Relaxed structures: Fm-3m TiN(100) on Cmcm LaRh(010)

9 cells of TiN(100) on 5 of LaRh(010), with [01-1] along [201]; the film is strained by +2.1% and −1.2% in the plane and +0.1% along its normal. The learned potential PET-MAD placed the film on the substrate, for up to three pairs of terminations. DFT then relaxed up to 6 Å on each side of the interface, with the rest of the substrate held and the rest of the film rigid, and the same atoms of each slab alone.

The interface (20 La, 54 N, 20 Rh and 54 Ti atoms), relaxed in r2SCAN+rVV10:
148
Lattice="-7.9319 4.0978 0 -3.966 -8.1957 0 0 0 35.84" pbc="T T F"
La -5.954 -7.168 6.96
La -9.92 -3.07 6.96
La -5.954 -3.07 6.96
La -1.988 -3.07 6.96
La -5.954 1.028 6.96
Rh -7.944 -5.124 7.533
Rh -3.978 -5.124 7.533
Rh -7.944 -1.026 7.533
Rh -3.978 -1.026 7.533
Rh -7.944 3.072 7.533
Rh -3.966 -7.171 9.539
Rh -7.932 -3.073 9.539
Rh -3.966 -3.073 9.539
Rh -7.932 1.025 9.539
Rh -3.966 1.025 9.539
La -5.954 -5.119 10.062
La -9.92 -1.022 10.062
La -5.954 -1.021 10.062
La -1.988 -1.022 10.062
La -5.954 3.076 10.062
La -3.963 -7.184 12.599
La -7.904 -3.075 12.587
La -3.975 -3.056 12.581
La -7.916 1.004 12.553
La -3.971 0.999 12.579
Rh -9.905 -5.123 13.144
Rh -9.928 -1.05 13.124
Rh -5.931 -5.115 13.159
Rh -5.947 -1.06 13.245
Rh -1.94 -1.035 13.167
Rh -9.845 -3.082 15.215
Rh -1.885 -3.1 15.171
Rh -6.004 1.014 15.209
Rh -2.09 0.968 15.185
Rh -5.783 -3.086 15.303
La -7.859 -5.212 15.647
La -3.949 -4.975 15.675
La -8.136 -1.121 15.667
La -3.816 -0.955 15.728
La -7.736 2.91 15.691
N -7.717 -5.439 18.275
N -10.401 -4.133 18.34
N -3.764 -4.113 18.302
Ti -1.785 -3.341 18.304
N -8.997 -1.338 18.308
N -2.447 -1.33 18.313
N -5.032 -0.028 18.33
N -7.725 1.409 18.316
N -5.023 -6.798 18.357
N -6.426 -2.698 18.375
Ti -3.014 0.736 18.444
Ti -5.744 1.991 18.422
Ti -3.042 -6.222 18.474
Ti -5.756 -4.712 18.47
Ti -8.4 -3.381 18.463
Ti -4.473 -2.089 18.509
Ti -6.995 -0.662 18.518
Ti -0.473 -0.631 18.567
N -1.764 -3.394 20.418
N -5.742 2.042 20.446
Ti -5.084 -6.777 20.524
N -3.079 -6.154 20.463
Ti -7.732 -5.461 20.494
N -5.726 -4.757 20.459
Ti -10.32 -4.119 20.514
Ti -3.695 -4.101 20.488
N -8.379 -3.393 20.456
Ti -6.415 -2.745 20.533
N -4.426 -2.05 20.477
Ti -2.444 -1.393 20.498
Ti -9.054 -1.297 20.485
N -7.036 -0.665 20.474
N -0.446 -0.661 20.498
Ti -5.022 0.044 20.505
N -3.068 0.697 20.457
Ti -7.747 1.372 20.497
N -5.061 -6.814 22.607
Ti -3.071 -6.131 22.558
N -7.709 -5.45 22.596
Ti -5.734 -4.766 22.56
N -10.361 -4.095 22.602
N -3.752 -4.09 22.594
Ti -8.379 -3.407 22.561
Ti -1.769 -3.409 22.562
N -6.39 -2.719 22.61
Ti -4.403 -2.036 22.564
N -9.029 -1.353 22.592
N -2.423 -1.355 22.598
Ti -7.053 -0.671 22.563
Ti -0.447 -0.672 22.57
N -5.068 0.007 22.6
Ti -3.084 0.699 22.559
N -7.709 1.379 22.598
Ti -5.714 2.048 22.557
Ti -5.068 -6.818 24.693
N -3.083 -6.137 24.664
Ti -7.712 -5.452 24.693
N -5.727 -4.771 24.664
Ti -10.356 -4.086 24.693
Ti -3.746 -4.086 24.693
N -8.371 -3.405 24.664
N -1.761 -3.405 24.664
Ti -6.39 -2.72 24.693
N -4.405 -2.039 24.664
Ti -9.034 -1.354 24.693
Ti -2.424 -1.354 24.693
N -7.049 -0.673 24.664
N -0.439 -0.673 24.664
Ti -5.068 0.012 24.693
N -3.083 0.693 24.664
Ti -7.712 1.378 24.693
N -5.727 2.059 24.664
N -5.066 -6.821 26.791
Ti -3.085 -6.137 26.772
N -7.71 -5.455 26.791
Ti -5.729 -4.771 26.772
N -10.354 -4.089 26.791
N -3.744 -4.089 26.791
Ti -8.373 -3.405 26.772
Ti -1.763 -3.405 26.772
N -6.388 -2.723 26.791
Ti -4.407 -2.039 26.772
N -9.033 -1.357 26.791
N -2.423 -1.357 26.791
Ti -7.051 -0.673 26.772
Ti -0.441 -0.673 26.772
N -5.066 0.009 26.791
Ti -3.085 0.693 26.772
N -7.71 1.375 26.791
Ti -5.729 2.059 26.772
Ti -5.067 -6.821 28.769
Ti -7.711 -5.455 28.769
Ti -10.355 -4.089 28.769
Ti -3.745 -4.089 28.769
Ti -6.389 -2.723 28.769
Ti -9.033 -1.357 28.769
Ti -2.423 -1.357 28.769
Ti -5.067 0.009 28.769
Ti -7.711 1.375 28.769
N -3.083 -6.135 28.947
N -5.728 -4.769 28.947
N -8.371 -3.404 28.947
N -1.762 -3.404 28.947
N -4.405 -2.038 28.947
N -7.049 -0.672 28.947
N -0.439 -0.672 28.947
N -3.083 0.694 28.947
N -5.727 2.06 28.947

The strained slab of Fm-3m TiN(100) alone (54 N and 54 Ti atoms), relaxed in r2SCAN+rVV10:
108
Lattice="-7.9319 4.0978 0 -3.966 -8.1957 0 0 0 24" pbc="T T F"
N -5.046 -6.837 6.704
N -7.69 -5.471 6.704
N -10.334 -4.105 6.704
N -3.724 -4.105 6.704
N -6.368 -2.739 6.704
N -9.012 -1.373 6.704
N -2.402 -1.373 6.704
N -5.046 -0.007 6.704
N -7.69 1.359 6.704
Ti -3.063 -6.154 6.872
Ti -5.707 -4.788 6.872
Ti -8.351 -3.422 6.872
Ti -1.741 -3.422 6.872
Ti -4.385 -2.056 6.872
Ti -7.029 -0.69 6.872
Ti -0.419 -0.69 6.872
Ti -3.063 0.676 6.872
Ti -5.707 2.042 6.872
N -3.063 -6.153 8.835
N -5.707 -4.788 8.835
N -8.351 -3.422 8.835
N -1.741 -3.422 8.835
N -4.385 -2.055 8.835
N -7.029 -0.69 8.835
N -0.419 -0.69 8.835
N -3.063 0.676 8.835
N -5.707 2.042 8.835
Ti -5.046 -6.836 8.896
Ti -7.69 -5.47 8.896
Ti -10.334 -4.105 8.896
Ti -3.724 -4.104 8.896
Ti -6.367 -2.739 8.896
Ti -9.012 -1.373 8.896
Ti -2.402 -1.373 8.896
Ti -5.046 -0.007 8.896
Ti -7.69 1.36 8.896
Ti -3.063 -6.154 10.937
Ti -5.707 -4.787 10.937
Ti -8.351 -3.422 10.937
Ti -1.741 -3.422 10.937
Ti -4.385 -2.056 10.937
Ti -7.029 -0.69 10.937
Ti -0.419 -0.69 10.937
Ti -3.063 0.676 10.937
Ti -5.707 2.042 10.937
N -5.046 -6.836 10.983
N -7.69 -5.47 10.983
N -10.334 -4.104 10.983
N -3.724 -4.104 10.983
N -6.368 -2.739 10.983
N -9.012 -1.372 10.983
N -2.402 -1.372 10.983
N -5.046 -0.007 10.983
N -7.69 1.359 10.983
N -3.062 -6.155 13.043
N -5.706 -4.789 13.043
N -8.35 -3.423 13.043
N -1.74 -3.423 13.043
N -4.384 -2.057 13.043
N -7.028 -0.691 13.043
N -0.418 -0.691 13.043
N -3.062 0.675 13.043
N -5.706 2.041 13.043
Ti -5.047 -6.836 13.072
Ti -7.691 -5.47 13.072
Ti -10.334 -4.104 13.072
Ti -3.725 -4.104 13.072
Ti -6.369 -2.738 13.072
Ti -9.012 -1.372 13.072
Ti -2.403 -1.372 13.072
Ti -5.047 -0.006 13.072
Ti -7.691 1.36 13.072
N -5.045 -6.838 15.17
Ti -3.064 -6.155 15.15
N -7.689 -5.472 15.17
Ti -5.708 -4.789 15.15
N -10.333 -4.106 15.17
N -3.723 -4.106 15.17
Ti -8.352 -3.423 15.15
Ti -1.742 -3.423 15.15
N -6.367 -2.741 15.17
Ti -4.386 -2.057 15.15
N -9.011 -1.375 15.17
N -2.401 -1.375 15.17
Ti -7.03 -0.691 15.15
Ti -0.42 -0.691 15.15
N -5.045 -0.009 15.17
Ti -3.064 0.675 15.15
N -7.689 1.357 15.17
Ti -5.708 2.041 15.15
Ti -5.045 -6.838 17.147
Ti -7.689 -5.472 17.147
Ti -10.333 -4.106 17.147
Ti -3.723 -4.106 17.147
Ti -6.367 -2.74 17.147
Ti -9.011 -1.374 17.147
Ti -2.401 -1.374 17.147
Ti -5.045 -0.008 17.147
Ti -7.689 1.357 17.147
N -3.062 -6.153 17.325
N -5.706 -4.787 17.325
N -8.35 -3.421 17.325
N -1.74 -3.421 17.325
N -4.384 -2.055 17.325
N -7.028 -0.689 17.325
N -0.418 -0.689 17.325
N -3.062 0.677 17.325
N -5.706 2.043 17.325
